Relaxed structures from a DFT study of Sn on W's site at the 1/2⟨111⟩ edge dislocation in W (Im-3m)

They can include metastable forms and reference structures, such as a clean host or a free molecule. Learned potentials proposed many of the starting structures, and made any amorphous part.

The defect in the dipole's cell (SnW608), relaxed in PBEsol with the first 429 atoms held:
609
Lattice="39.8148 0 0 0.4843 31.2347 -2.5757 0 0 7.7272" pbc="T T T"
W 19.298 15.622 -1.289
W 0.711 15.689 -1.291
W 3.355 15.82 -1.294
W 16.659 15.759 -1.286
W 6.01 15.929 -1.294
W 14.012 15.882 -1.284
W 8.679 15.984 -1.291
W 11.351 15.967 -1.287
W 0.592 20.234 -1.29
W 3.272 20.339 -1.292
W 16.762 20.297 -1.286
W 5.967 20.417 -1.292
W 11.377 20.444 -1.288
W 14.076 20.389 -1.286
W 8.672 20.455 -1.29
W 0.388 24.712 -1.285
W 3.152 24.807 -1.289
W 16.925 24.777 -1.291
W 5.909 24.88 -1.291
W 8.663 24.918 -1.29
W 11.415 24.911 -1.289
W 14.168 24.861 -1.289
W 37.164 28.962 -1.287
W 40.011 29.091 -1.287
W 3.028 29.21 -1.289
W 17.08 29.177 -1.29
W 5.849 29.31 -1.29
W 14.257 29.289 -1.29
W 8.653 29.368 -1.291
W 11.45 29.361 -1.29
W 5.374 9.097 -0.057
W 7.901 9.272 -0.063
W 0.574 0.068 -0.001
W 17.627 0.074 -0.002
W 3.426 0.197 -0.001
W 14.772 0.211 -0.003
W 6.273 0.311 -0.003
W 11.928 0.324 0
W 9.102 0.365 -0.002
W 26.237 4.12 -0.001
W 29.012 4.095 0
W 31.789 4.123 0.001
W 23.455 4.192 0
W 34.573 4.195 0
W 20.657 4.295 0.002
W 37.372 4.295 -0.003
W 0.37 4.408 -0.006
W 17.84 4.415 0.005
W 3.21 4.536 -0.01
W 14.991 4.553 0.006
W 6.105 4.687 -0.01
W 12.079 4.715 -0.001
W 9.093 4.819 0
W 23.569 8.638 -0.002
W 26.292 8.576 -0.002
W 29.019 8.553 -0.001
W 31.748 8.574 0.001
W 34.474 8.634 0.002
W 20.855 8.729 0.001
W 37.193 8.722 -0.002
W 18.154 8.838 0.008
W 39.901 8.827 -0.008
W 2.76 8.949 -0.023
W 15.489 8.968 0.026
W 10.375 9.293 0.041
W 37.052 13.234 0.002
W 21.007 13.252 -0.003
W 18.364 13.384 -0.001
W 39.701 13.363 0
W 2.523 13.502 -0.004
W 15.731 13.528 0.002
W 5.157 13.643 -0.005
W 7.801 13.742 -0.004
W 13.098 13.666 0.002
W 10.452 13.753 0
W 39.592 17.923 -0.003
W 2.43 18.047 -0.005
W 5.097 18.148 -0.005
W 15.82 18.071 0.002
W 7.779 18.21 -0.003
W 10.468 18.217 0
W 13.151 18.166 0.002
W 39.41 22.452 0.003
W 2.308 22.552 -0.002
W 5.031 22.632 -0.004
W 15.933 22.578 -0.001
W 7.758 22.681 -0.003
W 10.486 22.687 -0.001
W 13.212 22.651 0
W 39.164 26.873 0.003
W 2.158 26.983 0
W 16.072 27.02 -0.002
W 4.952 27.076 -0.002
W 7.733 27.134 -0.003
W 10.508 27.145 -0.002
W 13.285 27.104 -0.001
W 21.919 31.124 0
W 36.119 31.087 -0.002
W 38.972 31.217 -0.001
W 12.895 9.13 0.063
W 7.845 6.914 1.249
W 25.276 1.925 1.288
W 28.078 1.872 1.288
W 30.875 1.887 1.288
W 22.458 2.027 1.288
W 33.685 1.962 1.288
W 36.509 2.071 1.286
W 19.623 2.152 1.289
W 39.346 2.193 1.285
W 2.385 2.325 1.284
W 16.77 2.29 1.288
W 13.895 2.44 1.286
W 5.261 2.468 1.286
W 8.141 2.579 1.282
W 11.014 2.568 1.288
W 28.098 6.325 1.287
W 30.85 6.332 1.288
W 22.591 6.436 1.289
W 25.346 6.362 1.287
W 33.605 6.383 1.288
W 19.829 6.534 1.292
W 36.365 6.465 1.286
W 17.058 6.646 1.3
W 39.13 6.564 1.281
W 2.091 6.674 1.271
W 4.908 6.789 1.259
W 14.248 6.765 1.31
W 11.331 6.902 1.325
W 25.418 10.831 1.284
W 28.12 10.79 1.286
W 30.826 10.796 1.288
W 33.528 10.847 1.29
W 22.728 10.913 1.284
W 36.219 10.936 1.29
W 20.054 11.022 1.287
W 38.894 11.047 1.287
W 17.401 11.149 1.293
W 1.731 11.175 1.279
W 4.355 11.326 1.27
W 14.775 11.3 1.302
W 6.958 11.479 1.267
W 9.565 11.543 1.288
W 12.173 11.461 1.306
W 38.766 15.598 1.287
W 1.592 15.734 1.284
W 17.539 15.714 1.289
W 14.896 15.844 1.292
W 4.239 15.86 1.281
W 12.24 15.945 1.29
W 6.899 15.955 1.283
W 9.57 15.986 1.287
W 1.483 20.271 1.284
W 4.169 20.369 1.283
W 6.868 20.435 1.285
W 12.278 20.431 1.289
W 14.973 20.361 1.29
W 9.574 20.457 1.287
W 1.309 24.746 1.289
W 4.072 24.835 1.286
W 15.086 24.836 1.286
W 6.828 24.898 1.285
W 9.58 24.921 1.286
W 12.332 24.899 1.287
W 38.115 29.006 1.289
W 1.141 29.131 1.288
W 18.025 29.135 1.285
W 3.97 29.246 1.286
W 6.786 29.336 1.285
W 12.383 29.343 1.285
W 15.196 29.255 1.286
W 9.586 29.374 1.285
W 3.644 8.994 2.544
W 6.228 9.16 2.504
W 8.746 9.3 2.54
W 18.579 0.028 2.575
W 1.525 0.112 2.575
W 4.377 0.238 2.574
W 15.724 0.166 2.573
W 7.218 0.338 2.571
W 12.874 0.291 2.574
W 10.042 0.362 2.574
W 27.163 4.106 2.575
W 29.937 4.099 2.576
W 32.716 4.143 2.576
W 24.384 4.164 2.575
W 35.505 4.226 2.575
W 21.591 4.258 2.577
W 38.308 4.331 2.572
W 1.313 4.449 2.568
W 18.781 4.373 2.579
W 15.946 4.505 2.583
W 4.167 4.583 2.566
W 7.089 4.737 2.574
W 13.058 4.661 2.581
W 10.076 4.81 2.566
W 24.476 8.614 2.573
W 27.2 8.563 2.574
W 29.928 8.555 2.576
W 32.656 8.59 2.577
W 21.758 8.696 2.575
W 35.381 8.661 2.577
W 19.052 8.8 2.581
W 38.098 8.755 2.572
W 0.982 8.865 2.564
W 16.375 8.921 2.593
W 13.754 9.07 2.625
W 11.222 9.255 2.642
W 35.28 13.158 2.579
W 19.244 13.339 2.574
W 37.936 13.276 2.577
W 0.766 13.408 2.574
W 16.608 13.479 2.577
W 3.401 13.55 2.571
W 13.976 13.623 2.578
W 6.037 13.683 2.571
W 11.336 13.732 2.577
W 8.685 13.758 2.573
W 0.66 17.966 2.572
W 16.705 18.033 2.577
W 3.317 18.084 2.57
W 14.043 18.138 2.578
W 5.99 18.174 2.571
W 8.675 18.219 2.573
W 11.364 18.205 2.576
W 0.498 22.487 2.577
W 16.838 22.548 2.574
W 3.215 22.581 2.572
W 14.12 22.63 2.576
W 5.939 22.653 2.572
W 8.667 22.688 2.573
W 11.395 22.68 2.575
W 40.102 26.911 2.577
W 3.09 27.016 2.574
W 17.005 26.986 2.572
W 5.88 27.1 2.573
W 8.658 27.144 2.573
W 11.433 27.137 2.574
W 14.212 27.08 2.574
W 37.07 31.13 2.574
W 20.015 31.216 2.575
W 3.022 6.712 3.841
W 5.87 6.835 3.829
W 5.223 11.382 3.842
W 7.826 11.514 3.846
W 26.212 1.9 3.864
W 29.01 1.869 3.864
W 31.81 1.906 3.864
W 23.399 1.989 3.863
W 34.625 1.996 3.863
W 20.57 2.109 3.864
W 37.454 2.111 3.861
W 0.48 2.236 3.86
W 17.724 2.243 3.864
W 3.342 2.372 3.86
W 14.856 2.39 3.862
W 6.223 2.512 3.862
W 11.973 2.532 3.86
W 9.099 2.584 3.859
W 26.263 6.345 3.862
W 29.015 6.322 3.863
W 31.768 6.345 3.864
W 23.51 6.408 3.863
W 34.524 6.407 3.863
W 20.75 6.499 3.866
W 37.286 6.497 3.86
W 0.238 6.599 3.854
W 17.984 6.607 3.872
W 15.193 6.724 3.884
W 8.96 6.919 3.85
W 12.319 6.864 3.899
W 26.318 10.813 3.861
W 29.022 10.786 3.862
W 31.728 10.808 3.864
W 23.624 10.882 3.859
W 34.427 10.874 3.866
W 20.943 10.983 3.861
W 37.113 10.971 3.865
W 18.283 11.105 3.866
W 39.78 11.088 3.86
W 2.609 11.222 3.852
W 15.648 11.246 3.874
W 13.041 11.413 3.883
W 10.437 11.53 3.874
W 37.005 15.508 3.865
W 39.646 15.643 3.862
W 18.419 15.668 3.863
W 2.473 15.778 3.858
W 15.778 15.802 3.867
W 5.124 15.897 3.857
W 13.127 15.916 3.867
W 7.788 15.974 3.86
W 10.46 15.981 3.864
W 39.518 20.195 3.863
W 2.377 20.306 3.859
W 15.868 20.331 3.865
W 5.068 20.395 3.859
W 7.77 20.447 3.861
W 13.178 20.412 3.865
W 10.476 20.453 3.863
W 39.28 24.678 3.868
W 2.231 24.778 3.863
W 16.005 24.808 3.861
W 4.99 24.859 3.861
W 7.746 24.911 3.861
W 10.498 24.919 3.862
W 13.25 24.882 3.862
W 39.063 29.049 3.864
W 18.971 29.092 3.86
W 2.086 29.171 3.863
W 16.137 29.217 3.861
W 4.91 29.28 3.861
W 13.319 29.319 3.861
W 7.72 29.356 3.861
W 10.518 29.371 3.861
W 16.676 0.12 5.149
W 5.325 0.277 5.149
W 13.822 0.253 5.149
W 8.161 0.356 5.148
W 36.438 4.259 5.149
W 39.246 4.369 5.146
W 2.259 4.491 5.142
W 5.133 4.634 5.141
W 11.078 4.768 5.137
W 25.384 8.593 5.149
W 39.001 8.79 5.146
W 1.873 8.905 5.135
W 4.513 9.043 5.108
W 7.064 9.223 5.073
W 20.125 13.295 5.148
W 1.645 13.455 5.149
W 4.278 13.598 5.146
W 6.918 13.717 5.147
W 38.711 17.879 5.149
W 1.544 18.008 5.147
W 4.206 18.118 5.146
W 6.884 18.195 5.147
W 4.122 22.608 5.147
W 6.848 22.669 5.148
W 17.939 26.949 5.147
W 6.806 27.119 5.148
W 9.583 27.148 5.149
W 15.141 27.052 5.149
W 39.438 0.025 5.15
W 2.475 0.155 5.151
W 10.984 0.347 5.151
W 25.311 4.14 5.151
W 28.088 4.098 5.151
W 30.863 4.108 5.152
W 22.524 4.224 5.152
W 33.644 4.167 5.151
W 19.72 4.334 5.154
W 16.896 4.459 5.158
W 14.028 4.606 5.156
W 8.095 4.783 5.159
W 28.11 8.556 5.15
W 30.838 8.562 5.152
W 33.565 8.611 5.153
W 22.663 8.666 5.15
W 36.287 8.69 5.151
W 19.952 8.763 5.154
W 17.263 8.878 5.163
W 14.616 9.017 5.187
W 12.057 9.2 5.225
W 9.556 9.3 5.156
W 36.167 13.195 5.154
W 38.819 13.319 5.152
W 17.486 13.431 5.151
W 14.854 13.577 5.154
W 12.218 13.703 5.154
W 9.568 13.762 5.15
W 17.589 17.992 5.153
W 14.932 18.106 5.154
W 9.572 18.221 5.15
W 12.259 18.189 5.153
W 1.403 22.52 5.151
W 15.027 22.606 5.151
W 9.577 22.69 5.15
W 12.304 22.668 5.151
W 38.225 26.834 5.155
W 1.223 26.947 5.152
W 4.022 27.047 5.15
W 12.358 27.123 5.15
W 35.168 31.045 5.15
W 20.968 31.17 5.151
W 38.021 31.173 5.15
W 27.145 1.883 6.44
W 29.943 1.875 6.44
W 32.746 1.932 6.439
W 24.338 1.955 6.439
W 35.567 2.032 6.438
W 21.515 2.067 6.44
W 18.675 2.197 6.44
W 38.399 2.151 6.436
W 1.431 2.28 6.436
W 15.814 2.339 6.439
W 4.301 2.42 6.437
W 12.933 2.49 6.436
W 7.182 2.55 6.436
W 10.057 2.582 6.439
W 27.181 6.332 6.438
W 29.933 6.325 6.439
W 24.428 6.383 6.439
W 32.686 6.362 6.44
W 35.444 6.435 6.438
W 21.671 6.467 6.441
W 38.208 6.53 6.435
W 1.163 6.636 6.426
W 18.907 6.569 6.446
W 3.961 6.749 6.413
W 6.849 6.882 6.393
W 27.219 10.799 6.437
W 29.924 10.788 6.439
W 32.629 10.825 6.441
W 21.835 10.947 6.436
W 24.52 10.855 6.435
W 35.324 10.903 6.442
W 38.005 11.008 6.439
W 0.849 11.131 6.433
W 19.167 11.063 6.44
W 16.523 11.196 6.447
W 3.483 11.273 6.424
W 6.089 11.435 6.417
W 8.694 11.537 6.429
W 37.886 15.553 6.44
W 16.128 6.685 6.456
W 13.293 6.811 6.466
W 10.273 6.922 6.451
W 13.906 11.357 6.457
W 11.304 11.501 6.455
W 27.272 19.712 -1.298
W 29.885 19.714 -1.271
W 32.504 19.811 -1.258
W 24.667 19.866 -1.315
W 22.059 20.039 -1.303
W 35.11 19.973 -1.272
W 37.748 20.11 -1.282
W 19.42 20.179 -1.292
W 25.321 24.419 -1.323
W 34.643 24.495 -1.26
W 22.469 24.558 -1.312
W 37.434 24.606 -1.275
W 19.687 24.677 -1.298
W 25.67 28.749 -1.287
W 28.547 28.663 -1.286
W 31.424 28.704 -1.286
W 34.303 28.828 -1.285
W 22.787 28.9 -1.29
W 19.923 29.046 -1.291
W 28.551 24.37 -1.228
W 31.756 24.371 -1.24
W 26.509 22.019 -0.102
W 29.024 13.022 -0.001
W 31.713 13.048 0.002
W 23.663 13.133 -0.006
W 26.338 13.053 -0.003
W 34.39 13.125 0.003
W 26.373 17.53 -0.007
W 29.028 17.479 0.002
W 31.671 17.535 0.006
W 34.315 17.648 0.007
W 23.736 17.658 -0.009
W 21.105 17.807 -0.004
W 36.949 17.788 0.002
W 18.469 17.946 0.001
W 29.012 21.962 0.027
W 23.956 22.216 -0.049
W 34.076 22.203 0.045
W 36.721 22.337 0.019
W 21.322 22.364 -0.023
W 18.639 22.481 -0.004
W 27.542 26.471 0.012
W 30.533 26.48 0.004
W 24.581 26.63 -0.011
W 33.476 26.618 0.011
W 21.707 26.783 -0.01
W 36.342 26.753 0.01
W 18.877 26.911 -0.005
W 27.611 30.897 0
W 30.437 30.89 0.002
W 24.774 30.988 -0.001
W 33.273 30.971 0.001
W 31.516 22.027 0.103
W 26.298 24.377 1.24
W 25.466 15.319 1.282
W 28.135 15.262 1.285
W 30.809 15.268 1.29
W 33.472 15.349 1.293
W 22.816 15.437 1.282
W 36.123 15.465 1.291
W 20.175 15.572 1.285
W 28.152 19.703 1.277
W 30.764 19.738 1.313
W 25.537 19.815 1.257
W 33.367 19.867 1.313
W 22.935 19.988 1.268
W 35.984 20.022 1.3
W 20.305 20.136 1.28
W 38.63 20.153 1.29
W 17.65 20.259 1.288
W 29.732 24.332 1.338
W 32.74 24.419 1.323
W 23.413 24.518 1.259
W 35.578 24.531 1.311
W 20.613 24.638 1.273
W 38.359 24.642 1.296
W 17.846 24.746 1.283
W 26.629 28.71 1.29
W 29.504 28.664 1.292
W 32.383 28.742 1.289
W 23.747 28.848 1.287
W 35.259 28.874 1.29
W 20.875 28.999 1.285
W 27.33 21.978 2.462
W 24.813 22.156 2.495
W 22.206 22.318 2.546
W 27.234 13.036 2.573
W 29.922 13.025 2.576
W 24.553 13.102 2.57
W 32.608 13.068 2.579
W 21.89 13.209 2.571
W 27.254 17.502 2.567
W 29.91 17.485 2.578
W 24.619 17.616 2.568
W 32.556 17.567 2.582
W 35.194 17.694 2.581
W 21.982 17.756 2.568
W 37.829 17.833 2.576
W 19.349 17.902 2.575
W 29.827 21.944 2.648
W 32.353 22.098 2.649
W 34.948 22.25 2.611
W 19.537 22.445 2.564
W 37.615 22.376 2.585
W 28.543 26.432 2.587
W 31.537 26.531 2.583
W 25.56 26.569 2.567
W 22.659 26.735 2.565
W 34.439 26.667 2.587
W 37.286 26.794 2.583
W 19.816 26.871 2.569
W 25.723 30.949 2.574
W 28.555 30.883 2.577
W 31.381 30.91 2.578
W 34.222 31.008 2.575
W 22.874 31.075 2.576
W 26.419 19.779 3.84
W 23.798 19.922 3.835
W 27.298 24.346 3.819
W 24.357 24.472 3.83
W 21.54 24.598 3.845
W 26.355 15.293 3.857
W 29.026 15.256 3.863
W 31.697 15.292 3.866
W 23.698 15.394 3.857
W 34.357 15.384 3.868
W 21.055 15.526 3.859
W 29.032 19.674 3.861
W 31.637 19.77 3.891
W 34.238 19.921 3.883
W 21.184 20.091 3.852
W 36.866 20.066 3.871
W 18.536 20.22 3.861
W 30.812 24.347 3.902
W 33.701 24.459 3.896
W 36.511 24.569 3.88
W 18.766 24.713 3.855
W 27.587 28.677 3.862
W 30.465 28.674 3.868
W 24.707 28.796 3.864
W 33.345 28.785 3.866
W 21.831 28.95 3.862
W 36.215 28.919 3.866
W 28.129 13.025 5.15
W 25.445 13.076 5.147
W 22.776 13.171 5.146
W 28.141 17.479 5.149
W 25.491 17.563 5.14
W 22.859 17.707 5.142
W 20.228 17.855 5.149
Sn 28.178 22.031 5.094
W 25.588 22.081 5.059
W 23.065 22.265 5.111
W 20.421 22.405 5.138
W 17.739 22.516 5.147
W 29.538 26.446 5.145
W 23.619 26.682 5.143
W 20.759 26.828 5.142
W 26.669 30.918 5.15
W 30.818 13.034 5.152
W 33.499 13.096 5.155
W 30.796 17.499 5.158
W 33.437 17.605 5.159
W 36.072 17.741 5.155
W 30.747 21.976 5.242
W 33.237 22.148 5.213
W 35.844 22.294 5.174
W 38.511 22.413 5.159
W 26.542 26.514 5.155
W 32.508 26.571 5.168
W 35.393 26.709 5.163
W 29.495 30.882 5.153
W 32.326 30.936 5.153
W 23.826 31.03 5.151
W 27.245 15.273 6.436
W 29.918 15.258 6.441
W 32.586 15.317 6.444
W 24.583 15.357 6.433
W 35.24 15.424 6.444
W 21.935 15.48 6.434
